Relaxed point defects in ScVO4 (I41/a)

Each is one defect in a periodic cell, named by the atoms that it adds and removes. Nearby atoms may have rearranged, and its site needn't be the most stable one. Unless it was free, the lattice is the bulk crystal's, which may come from another functional.

Ni in place of one Sc atom (NiO64Sc15V16, charge -1, atomic moments summing to 2 μB), loosely relaxed in r2SCAN:
96
Lattice="-9.7023 0 0 0 -9.7023 0 -4.8512 -4.8512 10.6206" pbc="T T T"
O -5.976 -6.839 0.449
O -1.165 -6.844 0.408
O -3.66 -5.265 0.432
O -8.533 -5.246 0.446
O -6.055 -2.002 0.417
O -1.176 -2.007 0.445
O -3.751 -0.426 0.453
O -8.647 -0.339 0.524
Sc -4.858 -8.489 1.311
V -7.289 -6.102 1.312
V -2.388 -6.089 1.309
Sc -9.7 -3.631 1.321
Sc -4.851 -3.636 1.308
V -7.339 -1.179 1.288
V -2.432 -1.177 1.308
Ni -9.644 -8.588 1.737
O -6.498 -9.68 2.208
O -1.628 -9.646 2.201
O -8.054 -7.37 2.193
O -3.221 -7.337 2.206
O -6.483 -4.833 2.202
O -1.616 -4.791 2.19
O -8.063 -2.475 2.199
O -3.204 -2.46 2.2
O -4.057 -9.646 3.094
O -5.642 -7.365 3.098
O -10.489 -7.332 3.1
O -8.902 -4.809 3.109
O -4.056 -4.786 3.093
O -10.476 -2.49 3.122
O -5.621 -2.515 3.099
O -8.9 -9.676 3.195
V -4.864 -6.065 3.946
V -9.695 -10.96 4.047
V -4.827 -10.936 3.959
Sc -7.254 -8.508 3.993
Sc -2.436 -8.483 3.966
V -9.711 -6.062 3.989
Sc -7.262 -3.65 3.953
Sc -2.422 -3.645 3.951
O -3.544 -11.693 4.84
O -11.003 -5.275 4.839
O -6.137 -5.298 4.832
O -8.376 -11.724 4.87
O -10.963 -10.109 4.887
O -6.08 -10.141 4.86
O -8.451 -6.879 4.868
O -3.616 -6.846 4.86
O -10.991 -7.684 5.74
O -8.475 -4.447 5.745
O -6.077 -2.867 5.743
O -10.891 -2.826 5.734
O -8.401 -9.295 5.772
O -3.559 -9.265 5.759
O -6.141 -7.713 5.759
O -3.591 -4.412 5.758
Sc -12.093 -10.897 6.64
Sc -7.23 -10.915 6.642
V -9.701 -8.485 6.596
V -4.845 -8.484 6.622
Sc -12.163 -6.066 6.637
Sc -7.301 -6.076 6.638
V -9.687 -3.641 6.679
V -4.84 -3.635 6.666
O -8.836 -12.071 7.518
O -4.008 -12.054 7.502
O -5.605 -9.753 7.513
O -10.459 -9.737 7.507
O -8.946 -7.229 7.504
O -4.097 -7.21 7.513
O -10.572 -4.896 7.511
O -5.685 -4.912 7.495
O -11.248 -12.059 8.347
O -8.167 -4.897 8.339
O -6.427 -12.066 8.373
O -12.889 -9.724 8.432
O -8.028 -9.75 8.423
O -11.37 -7.219 8.408
O -6.522 -7.205 8.418
O -12.983 -4.906 8.403
V -12.115 -13.317 9.212
V -7.316 -13.329 9.206
Sc -9.673 -10.898 9.298
Sc -4.837 -10.925 9.311
V -12.13 -8.464 9.335
V -7.274 -8.479 9.318
Sc -9.741 -6.06 9.298
Sc -4.892 -6.017 9.321
O -6.159 -14.181 10.082
O -8.554 -12.555 10.148
O -13.278 -12.469 10.084
O -10.903 -14.125 10.165
O -10.834 -9.27 10.169
O -5.97 -9.252 10.16
O -8.568 -7.687 10.171
O -13.405 -7.636 10.192

Ni in place of one Sc atom (NiO64Sc15V16, charge +1), relaxed in r2SCAN:
96
Lattice="-9.7023 0 0 0 -9.7023 0 -4.8512 -4.8512 10.6206" pbc="T T T"
O -3.601 -5.279 0.429
O -6.104 -1.984 0.431
O -5.963 -6.816 0.463
O -8.479 -5.244 0.455
O -1.22 -2.039 0.454
O -3.738 -0.453 0.461
O -8.764 -9.899 0.631
O -0.925 -7.088 0.647
Sc -4.849 -8.486 1.309
V -7.261 -6.097 1.33
V -2.321 -6.15 1.275
Sc -9.7 -3.638 1.321
Sc -4.851 -3.632 1.306
V -2.435 -1.171 1.323
V -7.378 -1.119 1.284
Ni -9.703 -8.483 1.85
O -6.506 -9.665 2.22
O -1.545 -9.569 2.181
O -8.158 -7.403 2.187
O -3.189 -7.298 2.219
O -1.603 -4.897 2.232
O -6.501 -4.802 2.199
O -3.199 -2.46 2.198
O -8.099 -2.379 2.233
O -3.997 -9.662 3.058
O -5.704 -7.303 3.059
O -8.885 -4.758 3.096
O -4.084 -4.77 3.112
O -10.515 -2.517 3.096
O -5.616 -2.495 3.11
O -8.938 -9.55 3.159
O -10.456 -7.436 3.173
V -9.725 -10.955 3.963
V -4.81 -10.93 3.963
Sc -7.237 -8.481 4.027
Sc -2.46 -8.494 4.028
V -9.671 -6.021 3.967
V -4.885 -6.04 3.965
Sc -2.439 -3.672 3.976
Sc -7.258 -3.597 3.977
O -3.55 -11.719 4.847
O -8.403 -11.635 4.813
O -10.996 -5.342 4.811
O -10.964 -10.163 4.856
O -6.045 -10.105 4.859
O -3.652 -6.869 4.859
O -8.431 -6.812 4.86
O -6.147 -5.254 4.85
O -8.52 -4.397 5.742
O -10.886 -2.879 5.743
O -8.397 -9.251 5.759
O -3.542 -9.291 5.766
O -11.003 -7.726 5.759
O -6.155 -7.686 5.768
O -3.591 -4.446 5.761
O -6.108 -2.83 5.763
V -9.699 -8.487 6.622
V -4.849 -8.49 6.605
V -4.85 -3.639 6.64
Sc -12.073 -10.925 6.65
Sc -7.218 -10.876 6.672
Sc -12.183 -6.1 6.671
Sc -7.326 -6.052 6.652
V -9.7 -3.634 6.747
O -3.992 -12.096 7.499
O -8.781 -12.048 7.53
O -10.441 -9.772 7.503
O -5.578 -9.747 7.524
O -8.96 -7.198 7.501
O -4.119 -7.236 7.524
O -10.62 -4.922 7.532
O -5.705 -4.886 7.503
O -11.175 -12.105 8.308
O -8.226 -4.866 8.309
O -8.021 -9.709 8.42
O -11.381 -7.263 8.418
O -6.408 -12.01 8.455
O -12.865 -9.738 8.475
O -6.535 -7.247 8.481
O -12.989 -4.972 8.453
V -12.073 -13.356 9.173
V -7.325 -13.323 9.179
Sc -4.772 -10.963 9.314
Sc -9.645 -10.888 9.287
Sc -9.757 -6.082 9.286
Sc -4.921 -6.016 9.316
V -12.136 -8.469 9.384
V -7.267 -8.511 9.394
O -6.22 -14.227 10.048
O -13.183 -12.46 10.042
O -10.892 -14.124 10.197
O -8.499 -12.543 10.201
O -10.809 -9.263 10.18
O -8.597 -7.707 10.179
O -13.417 -7.586 10.245
O -5.988 -9.408 10.252

Ni in place of one Sc atom (NiO64Sc15V16, charge +3), loosely relaxed in r2SCAN:
96
Lattice="-9.7023 0 0 0 -9.7023 0 -4.8512 -4.8512 10.6206" pbc="T T T"
O -1.219 -7.028 0.393
O -1.174 -2.008 0.422
O -3.616 -0.337 0.42
O -6.299 -6.862 0.53
O -8.559 -5.303 0.52
O -3.759 -5.259 0.481
O -6.02 -1.909 0.461
O -8.68 -0.35 0.5
Ni -9.842 -8.546 0.791
V -2.426 -6.023 1.289
Sc -9.702 -3.596 1.324
Sc -4.812 -3.534 1.297
V -7.326 -1.179 1.34
V -2.335 -1.093 1.316
Sc -4.883 -8.455 1.352
V -7.373 -6.006 1.524
O -1.419 -9.426 2.017
O -6.433 -4.71 2.103
O -6.514 -9.608 2.206
O -8.871 -7.575 2.19
O -1.62 -4.799 2.171
O -8.006 -2.498 2.204
O -3.158 -2.334 2.223
O -3.156 -7.235 2.276
O -5.871 -7.235 3.011
O -9.979 -7.108 2.987
O -3.988 -9.568 3.071
O -8.682 -4.878 3.062
O -4.072 -4.732 3.097
O -10.443 -2.523 3.103
O -5.58 -2.459 3.081
O -8.796 -9.917 3.301
V -4.788 -10.888 3.937
V -4.849 -6.056 3.906
Sc -2.401 -8.467 4.01
Sc -7.158 -3.581 4
Sc -2.448 -3.603 3.952
V -9.717 -11.02 4.132
Sc -7.252 -8.653 4.069
V -9.431 -5.848 4.268
O -11.055 -10.116 4.811
O -3.606 -6.839 4.814
O -10.97 -5.277 4.785
O -6.064 -5.286 4.838
O -3.6 -11.692 4.872
O -6.092 -10.22 4.855
O -8.245 -6.986 4.866
O -8.483 -11.939 5.042
O -10.885 -7.654 5.666
O -8.516 -4.679 5.651
O -10.994 -2.796 5.743
O -8.448 -9.385 5.811
O -3.579 -9.256 5.755
O -6.039 -7.777 5.768
O -3.523 -4.408 5.763
O -6.128 -2.921 5.795
V -9.682 -3.588 6.544
Sc -12.176 -10.892 6.643
V -9.687 -8.486 6.633
Sc -7.196 -6.149 6.631
Sc -12.11 -6.046 6.619
V -4.823 -3.683 6.647
Sc -7.273 -10.982 6.667
V -4.821 -8.528 6.712
O -4.097 -12.089 7.543
O -5.659 -9.824 7.529
O -10.546 -9.718 7.502
O -8.884 -7.215 7.5
O -3.999 -7.229 7.542
O -5.58 -4.992 7.492
O -10.458 -4.824 7.457
O -8.962 -12.126 7.569
O -6.56 -12.091 8.436
O -8.11 -9.768 8.442
O -12.971 -9.72 8.419
O -6.448 -7.313 8.404
O -11.299 -7.161 8.38
O -12.867 -4.898 8.427
O -8.015 -4.871 8.444
O -11.425 -12.019 8.497
V -12.123 -8.437 9.24
Sc -4.83 -6.116 9.245
V -12.149 -13.334 9.337
Sc -9.771 -10.851 9.294
Sc -4.883 -10.912 9.264
V -7.3 -8.518 9.315
Sc -9.691 -6.035 9.275
V -7.374 -13.279 9.362
O -5.968 -14.174 10.08
O -10.875 -9.209 10.125
O -10.862 -14.097 10.186
O -13.556 -12.599 10.188
O -8.676 -12.48 10.21
O -6.07 -9.376 10.232
O -13.351 -7.656 10.215
O -8.555 -7.67 10.158

Ni in place of one Sc atom (NiO64Sc15V16, charge -3, atomic moments summing to 2 μB), loosely relaxed in r2SCAN:
96
Lattice="-9.7023 0 0 0 -9.7023 0 -4.8512 -4.8512 10.6206" pbc="T T T"
O -5.952 -6.846 0.445
O -8.514 -5.254 0.433
O -3.637 -5.269 0.42
O -6.064 -2.005 0.424
O -1.184 -2.024 0.435
O -3.748 -0.427 0.444
O -1.092 -6.9 0.479
O -8.598 -0.385 0.467
Sc -4.85 -8.489 1.318
V -7.271 -6.1 1.304
V -2.36 -6.09 1.302
Sc -4.85 -3.636 1.315
V -7.34 -1.185 1.307
V -2.427 -1.172 1.303
Sc -9.703 -3.638 1.356
Ni -9.705 -8.479 1.742
O -6.475 -9.666 2.201
O -1.648 -9.623 2.182
O -8.051 -7.349 2.184
O -3.221 -7.307 2.2
O -6.472 -4.833 2.198
O -1.626 -4.79 2.191
O -8.078 -2.485 2.191
O -3.232 -2.437 2.197
O -4.056 -9.612 3.088
O -5.643 -7.358 3.087
O -8.904 -4.794 3.098
O -4.053 -4.757 3.087
O -10.502 -2.48 3.097
O -5.65 -2.514 3.089
O -8.895 -9.662 3.165
O -10.505 -7.308 3.176
V -4.847 -10.92 3.923
V -4.854 -6.052 3.925
Sc -7.275 -8.525 3.982
Sc -2.425 -8.448 3.984
Sc -7.305 -3.681 3.982
Sc -2.398 -3.588 3.981
V -9.707 -10.945 4.065
V -9.695 -6.025 4.074
O -3.584 -11.662 4.83
O -6.09 -10.153 4.847
O -3.609 -6.819 4.847
O -6.119 -5.311 4.83
O -8.381 -11.789 4.873
O -10.977 -10.01 4.876
O -8.425 -6.964 4.879
O -11.023 -5.183 4.876
O -8.445 -4.552 5.714
O -10.966 -2.724 5.716
O -8.409 -9.357 5.76
O -3.57 -9.241 5.764
O -6.133 -7.733 5.764
O -10.995 -7.619 5.764
O -3.622 -4.392 5.764
O -6.083 -2.883 5.766
Sc -7.255 -10.957 6.637
Sc -12.086 -10.881 6.607
V -9.702 -8.489 6.556
V -4.852 -8.489 6.649
Sc -7.319 -6.094 6.608
Sc -12.15 -6.019 6.64
V -9.704 -3.635 6.628
V -4.851 -3.637 6.701
O -8.801 -12.057 7.527
O -3.995 -12.043 7.505
O -5.609 -9.779 7.521
O -10.461 -9.713 7.502
O -8.943 -7.263 7.502
O -4.093 -7.198 7.521
O -10.602 -4.919 7.528
O -5.707 -4.934 7.506
O -11.237 -12.047 8.349
O -8.166 -4.93 8.35
O -6.391 -12.088 8.397
O -8.023 -9.756 8.428
O -12.889 -9.733 8.425
O -11.381 -7.22 8.431
O -6.513 -7.248 8.427
O -13.011 -4.888 8.393
V -7.31 -13.357 9.193
V -12.089 -13.325 9.192
Sc -9.644 -10.927 9.267
Sc -4.813 -10.938 9.307
V -12.129 -8.479 9.339
V -7.274 -8.501 9.341
Sc -9.758 -6.049 9.268
Sc -4.884 -6.042 9.307
O -6.148 -14.198 10.081
O -13.253 -12.486 10.08
O -10.883 -14.119 10.16
O -8.514 -12.558 10.16
O -10.825 -9.284 10.167
O -5.979 -9.304 10.185
O -13.426 -7.682 10.182
O -8.576 -7.691 10.167

Ni in place of one Sc atom (NiO64Sc15V16, charge -2, atomic moments summing to 1 μB), loosely relaxed in r2SCAN:
96
Lattice="-9.7023 0 0 0 -9.7023 0 -4.8512 -4.8512 10.6206" pbc="T T T"
O -1.165 -6.853 0.406
O -5.978 -6.84 0.444
O -3.67 -5.268 0.436
O -8.543 -5.247 0.449
O -6.054 -1.997 0.429
O -1.178 -2.001 0.438
O -8.617 -0.358 0.502
O -3.736 -0.424 0.454
Sc -4.853 -8.486 1.318
V -7.289 -6.088 1.31
V -2.393 -6.097 1.304
Sc -4.856 -3.636 1.318
V -7.334 -1.179 1.31
V -2.426 -1.18 1.319
Sc -9.721 -3.615 1.356
Ni -9.635 -8.58 1.737
O -6.473 -9.669 2.205
O -1.624 -9.649 2.207
O -8.046 -7.353 2.19
O -3.22 -7.342 2.204
O -6.481 -4.825 2.202
O -1.622 -4.809 2.184
O -8.072 -2.477 2.202
O -3.225 -2.462 2.194
O -4.049 -9.644 3.096
O -5.639 -7.361 3.097
O -10.493 -7.319 3.111
O -8.899 -4.825 3.115
O -4.056 -4.782 3.095
O -10.502 -2.542 3.116
O -5.632 -2.509 3.099
O -8.867 -9.63 3.211
V -4.861 -6.063 3.948
Sc -2.402 -3.625 3.942
V -4.829 -10.932 3.956
Sc -7.268 -8.52 3.984
Sc -2.424 -8.487 3.988
V -9.707 -6.063 4.009
Sc -7.273 -3.644 3.978
V -9.701 -10.957 4.061
O -3.551 -11.689 4.84
O -10.997 -5.254 4.849
O -6.134 -5.299 4.843
O -8.34 -11.784 4.889
O -6.078 -10.143 4.86
O -11.001 -10.048 4.9
O -8.449 -6.904 4.874
O -3.61 -6.841 4.864
O -10.898 -2.797 5.733
O -8.409 -9.323 5.781
O -3.583 -9.26 5.768
O -6.14 -7.718 5.766
O -10.992 -7.647 5.756
O -8.465 -4.494 5.753
O -3.586 -4.408 5.766
O -6.056 -2.875 5.752
Sc -12.086 -10.876 6.614
Sc -7.25 -10.948 6.615
V -9.709 -8.493 6.587
V -4.857 -8.484 6.644
Sc -12.156 -6.053 6.635
Sc -7.296 -6.087 6.636
V -9.681 -3.634 6.652
V -4.828 -3.639 6.685
O -8.844 -12.086 7.53
O -4.003 -12.045 7.507
O -5.623 -9.762 7.521
O -10.467 -9.725 7.524
O -8.939 -7.244 7.503
O -4.089 -7.206 7.523
O -10.56 -4.886 7.504
O -5.68 -4.924 7.506
O -6.426 -12.083 8.373
O -11.258 -12.045 8.356
O -8.035 -9.77 8.427
O -12.9 -9.721 8.429
O -11.369 -7.206 8.42
O -6.513 -7.218 8.417
O -12.978 -4.893 8.402
O -8.147 -4.914 8.362
V -12.111 -13.308 9.22
V -7.305 -13.34 9.222
Sc -9.677 -10.904 9.302
Sc -4.84 -10.923 9.309
V -12.135 -8.462 9.331
V -7.281 -8.491 9.311
Sc -9.736 -6.056 9.296
Sc -4.883 -6.025 9.318
O -6.131 -14.174 10.096
O -13.289 -12.478 10.093
O -10.888 -14.119 10.158
O -8.548 -12.553 10.153
O -10.845 -9.268 10.172
O -5.985 -9.255 10.166
O -13.413 -7.653 10.191
O -8.573 -7.694 10.163

Ni in place of one Sc atom (NiO64Sc15V16, atomic moments summing to 1 μB), relaxed in r2SCAN:
96
Lattice="-9.7023 0 0 0 -9.7023 0 -4.8512 -4.8512 10.6206" pbc="T T T"
O -3.633 -5.292 0.425
O -6.032 -2.028 0.442
O -8.5 -0.464 0.389
O -3.687 -0.455 0.447
O -5.954 -6.854 0.465
O -8.504 -5.303 0.459
O -1.181 -2.024 0.484
O -0.951 -7.031 0.68
Sc -4.839 -8.495 1.313
V -7.266 -6.122 1.329
V -2.34 -6.103 1.301
Sc -9.702 -3.664 1.332
Sc -4.849 -3.65 1.303
V -7.294 -1.194 1.316
V -2.398 -1.15 1.346
Ni -9.783 -8.36 1.86
O -6.465 -9.647 2.23
O -1.595 -9.481 2.172
O -8.156 -7.385 2.184
O -3.21 -7.259 2.232
O -6.521 -4.819 2.204
O -1.665 -4.803 2.227
O -8.106 -2.469 2.2
O -3.222 -2.423 2.205
O -8.953 -9.572 3.051
O -3.997 -9.618 3.064
O -5.699 -7.3 3.075
O -8.944 -4.772 3.124
O -4.109 -4.741 3.113
O -5.652 -2.485 3.1
O -10.536 -2.441 3.104
O -10.519 -7.265 3.287
V -4.831 -10.902 3.926
V -9.717 -10.9 3.965
Sc -7.258 -8.484 3.987
Sc -2.464 -8.436 4.033
V -4.901 -6.023 3.966
Sc -7.29 -3.611 3.956
Sc -2.47 -3.623 3.975
V -9.704 -5.969 4.109
O -3.576 -11.668 4.829
O -8.406 -11.644 4.798
O -6.176 -5.264 4.849
O -10.95 -10.09 4.857
O -6.051 -10.108 4.859
O -8.425 -6.844 4.902
O -3.654 -6.827 4.867
O -11.054 -5.234 4.903
O -8.407 -9.275 5.736
O -8.556 -4.429 5.722
O -3.648 -4.4 5.745
O -3.548 -9.256 5.767
O -11.008 -7.678 5.804
O -6.147 -7.698 5.77
O -10.923 -2.813 5.753
O -6.135 -2.848 5.775
V -9.697 -8.488 6.61
V -4.856 -8.489 6.623
Sc -12.098 -10.897 6.651
Sc -7.23 -10.889 6.655
Sc -12.185 -6.056 6.664
Sc -7.316 -6.071 6.656
V -9.733 -3.62 6.712
V -4.878 -3.628 6.673
O -8.8 -12.075 7.512
O -4.005 -12.063 7.491
O -10.444 -9.759 7.506
O -5.591 -9.76 7.525
O -8.94 -7.236 7.522
O -4.1 -7.23 7.526
O -10.58 -4.91 7.542
O -5.703 -4.916 7.514
O -11.197 -12.106 8.332
O -8.167 -4.912 8.339
O -6.395 -12.058 8.443
O -12.861 -9.795 8.432
O -8.024 -9.759 8.412
O -11.379 -7.235 8.441
O -12.977 -4.924 8.374
O -6.507 -7.277 8.481
V -12.055 -13.377 9.199
V -7.272 -13.372 9.209
Sc -4.764 -10.982 9.315
Sc -9.643 -10.925 9.298
V -12.121 -8.511 9.333
Sc -9.722 -6.097 9.294
Sc -4.849 -6.058 9.313
V -7.263 -8.542 9.369
O -6.116 -14.224 10.077
O -13.206 -12.516 10.062
O -10.82 -14.137 10.167
O -8.459 -12.559 10.192
O -10.819 -9.3 10.177
O -13.447 -7.766 10.173
O -8.569 -7.735 10.176
O -6.008 -9.424 10.251

Ni in place of one Sc atom (NiO64Sc15V16, charge +2, atomic moments summing to 1 μB), loosely relaxed in r2SCAN:
96
Lattice="-9.7023 0 0 0 -9.7023 0 -4.8512 -4.8512 10.6206" pbc="T T T"
O -1.305 -6.924 0.375
O -1.141 -1.981 0.446
O -8.541 -0.431 0.447
O -3.613 -0.314 0.433
O -6.315 -6.871 0.536
O -8.578 -5.323 0.54
O -3.777 -5.244 0.461
O -5.998 -1.916 0.452
Ni -9.849 -8.533 0.854
V -2.461 -6.011 1.305
Sc -9.708 -3.593 1.314
Sc -4.814 -3.531 1.278
V -2.332 -1.086 1.327
Sc -4.896 -8.454 1.351
V -7.299 -1.201 1.361
V -7.382 -6.014 1.536
O -1.465 -9.455 2.1
O -6.431 -4.714 2.099
O -6.489 -9.601 2.226
O -8.873 -7.575 2.213
O -1.62 -4.775 2.163
O -8.02 -2.543 2.19
O -3.169 -2.33 2.219
O -3.208 -7.238 2.287
O -5.896 -7.228 3.016
O -9.996 -7.112 3.01
O -4.012 -9.56 3.097
O -8.673 -4.907 3.076
O -4.066 -4.733 3.087
O -10.451 -2.524 3.112
O -5.599 -2.457 3.068
O -8.781 -9.936 3.28
V -4.803 -10.889 3.935
V -4.839 -6.065 3.895
Sc -2.446 -3.604 3.939
Sc -2.402 -8.483 3.987
Sc -7.162 -3.593 3.985
V -9.715 -11.021 4.128
Sc -7.244 -8.661 4.06
V -9.431 -5.861 4.285
O -11.039 -10.115 4.832
O -3.606 -6.839 4.817
O -10.97 -5.269 4.791
O -6.052 -5.293 4.833
O -3.605 -11.69 4.86
O -6.101 -10.23 4.869
O -8.245 -6.999 4.883
O -8.486 -11.95 5.03
O -10.876 -7.643 5.656
O -8.508 -4.681 5.658
O -11.001 -2.802 5.74
O -8.448 -9.397 5.804
O -3.576 -9.258 5.759
O -6.031 -7.783 5.77
O -3.525 -4.405 5.757
O -6.132 -2.932 5.787
V -9.681 -3.586 6.539
V -9.681 -8.482 6.621
Sc -7.184 -6.147 6.64
Sc -12.107 -6.038 6.626
V -4.824 -3.683 6.646
Sc -7.27 -10.988 6.671
Sc -12.176 -10.898 6.651
V -4.814 -8.532 6.719
O -10.448 -4.827 7.45
O -8.966 -12.112 7.547
O -4.104 -12.083 7.528
O -5.667 -9.824 7.53
O -10.551 -9.697 7.502
O -8.875 -7.225 7.5
O -3.989 -7.228 7.541
O -5.573 -4.988 7.503
O -6.56 -12.115 8.432
O -8.104 -9.77 8.435
O -12.978 -9.748 8.4
O -6.437 -7.277 8.395
O -11.298 -7.147 8.377
O -12.861 -4.881 8.412
O -11.416 -12.016 8.484
O -8.014 -4.868 8.455
V -12.123 -8.452 9.207
V -12.158 -13.317 9.347
Sc -4.904 -10.919 9.281
Sc -9.762 -10.849 9.286
V -7.294 -8.497 9.289
Sc -4.8 -6.099 9.269
Sc -9.7 -6.02 9.285
V -7.364 -13.291 9.393
O -5.963 -14.165 10.13
O -10.883 -9.218 10.113
O -10.842 -14.078 10.171
O -13.556 -12.592 10.173
O -8.692 -12.481 10.192
O -6.045 -9.295 10.192
O -13.367 -7.732 10.17
O -8.538 -7.65 10.155
